Relaxed structures: In0.125Ga0.875As/In0.5625Al0.3125Ga0.125P on In0.0625Al0.875Ga0.0625As(001)

Each layer is strained to the substrate's lattice, and an alloy is one quasirandom cell.

Bulk In0.125Ga0.875As, strained in its (001) plane (In0.125Ga0.875As), relaxed in r2SCAN+rVV10:
{"group": "C2", "cell": {"a": 11.382, "b": 11.382, "c": 11.442, "beta": 90.0}, "sites": [["As", "2a", 0, 0.2501, 0], ["As", "2a", 0, 0.7385, 0], ["As", "2b", 0, 0.2517, 0.5], ["As", "2b", 0, 0.7499, 0.5], ["As", "4c", 0.0011, 0.499, 0.2522], ["As", "4c", 0.0055, 0.0056, 0.2573], ["As", "4c", 0.244, 0.2451, 0.2594], ["As", "4c", 0.2446, 0.5059, 0.9924], ["As", "4c", 0.2492, 0.4992, 0.498], ["As", "4c", 0.25, 0.7498, 0.2501], ["Ga", "4c", 0.1231, 0.375, 0.8728], ["Ga", "4c", 0.1233, 0.375, 0.3772], ["Ga", "4c", 0.1247, 0.6228, 0.6226], ["Ga", "4c", 0.1249, 0.1272, 0.1278], ["Ga", "4c", 0.125, 0.127, 0.623], ["Ga", "4c", 0.1253, 0.6227, 0.1267], ["Ga", "4c", 0.1269, 0.8749, 0.3771], ["In", "4c", 0.1271, 0.8755, 0.8731]]}

Bulk In0.5625Al0.3125Ga0.125P, strained in its (001) plane (5 Al, 2 Ga, 9 In and 16 P atoms), relaxed in r2SCAN+rVV10:
32
Lattice="8.0483 0 0 0 8.0483 0 0 0 11.3781" pbc="T T T"
In 4.079 0.023 0.74
In 7.986 0.025 0.739
Ga 4.077 4.008 0.741
In 7.994 4.003 0.737
P 2.118 4.01 2.047
P 2.008 0.006 2.161
P 5.926 4.026 2.246
P 6.031 0.004 2.361
In 2.047 2.045 3.609
Ga 5.996 2.048 3.613
In 2.051 5.996 3.612
Al 6.002 6.008 3.618
P 7.948 2.122 4.952
P 7.941 5.925 4.978
P 4.121 2.012 5.068
P 4.139 6.035 5.093
Al 4.074 0.015 6.382
In 7.993 0.015 6.372
Al 4.072 4.008 6.373
Al 7.997 4.008 6.364
P 2.01 4.018 7.586
P 6.035 3.922 7.73
P 2.119 8.047 7.702
P 5.919 0.1 7.849
In 2.05 2.048 9.19
Al 6.005 2.049 9.199
In 2.055 5.994 9.184
In 6.005 5.999 9.19
P 7.942 2.014 10.549
P 8.046 6.039 10.639
P 4.138 2.126 10.667
P 4.042 5.929 10.756

A superlattice of the two layers (6 Al, 24 As, 24 Ga, 18 In and 24 P atoms), relaxed in r2SCAN:
96
Lattice="8.0483 0 0 0 8.0483 0 0 0 34.2313" pbc="T T T"
Ga 8.026 4.05 0.731
In 8.036 8.024 0.689
Ga 4.039 4.051 0.762
Ga 4.042 8.025 0.753
As 6.042 4.125 2.147
As 2.089 0.001 2.221
As 2.003 4.028 2.157
As 5.96 7.948 2.211
Ga 2.023 2.027 3.608
In 6.03 2.028 3.647
Ga 2.022 6.025 3.608
Ga 6.026 6.022 3.659
As 0.013 6.036 5.038
As 0.104 2.011 5.113
As 3.924 2.019 5.127
As 4.012 6.024 5.053
Ga 0.026 4.038 6.478
Ga 4.006 4.037 6.477
Ga 0.025 8.033 6.479
Ga 4.004 8.031 6.48
As 6.039 -0.001 7.869
As 2.027 4.036 7.887
As 6.029 4.023 7.852
As 2.015 8.036 7.903
Ga 2.028 2.022 9.281
Ga 6.028 2.021 9.276
Ga 2.027 6.026 9.279
Ga 6.026 6.025 9.273
As 0.016 5.964 10.631
As 4.025 2.005 10.713
As 0.007 2.085 10.652
As 4.012 6.039 10.692
Ga 0.032 4.038 12.105
Ga 4.011 4.035 12.101
Ga 4.005 8.032 12.123
In 0.034 8.036 12.177
As 6.041 4.102 13.448
As 2.027 4.021 13.561
As 5.923 7.954 13.585
As 2.14 0.006 13.699
In 6.007 2.047 15.013
Ga 2.057 5.996 15.039
Ga 5.998 5.984 14.987
Ga 2.067 2.055 15.056
As 8.026 6.03 16.342
As 0.088 2.009 16.455
As 4.055 5.921 16.473
As 3.962 2.118 16.583
Ga 4.044 4.05 18.04
In 8.017 4.053 18.022
In 4.051 8.016 18.025
In 8.013 8.012 18.023
P 2.112 4.069 19.365
P 5.926 4.038 19.503
P 2.007 8.009 19.474
P 6.031 8.043 19.615
In 2.044 2.047 20.857
Ga 5.996 2.047 20.865
Al 6 6.011 20.888
In 2.048 6.003 20.968
P 7.947 2.125 22.205
P 4.119 2.014 22.32
P 7.918 5.927 22.271
P 4.158 6.037 22.386
Al 4.075 0.024 23.647
In 7.985 0.027 23.638
Al 4.073 4.002 23.639
Al 7.99 4.001 23.63
P 2.008 4.017 24.842
P 2.115 0.001 24.957
P 6.032 3.917 24.991
P 5.915 0.105 25.109
In 2.046 2.047 26.444
Al 6.004 2.048 26.449
In 2.052 5.996 26.438
In 6.006 5.999 26.439
P 7.935 2.015 27.792
P 4.14 2.122 27.904
P 8.041 6.042 27.894
P 4.042 5.932 28.005
Ga 4.077 3.999 29.35
In 4.083 0.031 29.359
In 7.973 0.035 29.364
In 7.978 3.998 29.358
P 2.116 3.983 30.636
P 2.005 0.038 30.763
P 5.912 4.022 30.868
P 6.024 0.013 30.998
In 2.05 5.993 32.141
In 2.048 2.056 32.245
Al 5.991 6.004 32.231
Ga 5.987 2.057 32.255
P 7.975 5.913 33.517
P 7.946 2.134 33.586
P 4.115 2.019 33.72
P 4.087 6.033 33.653
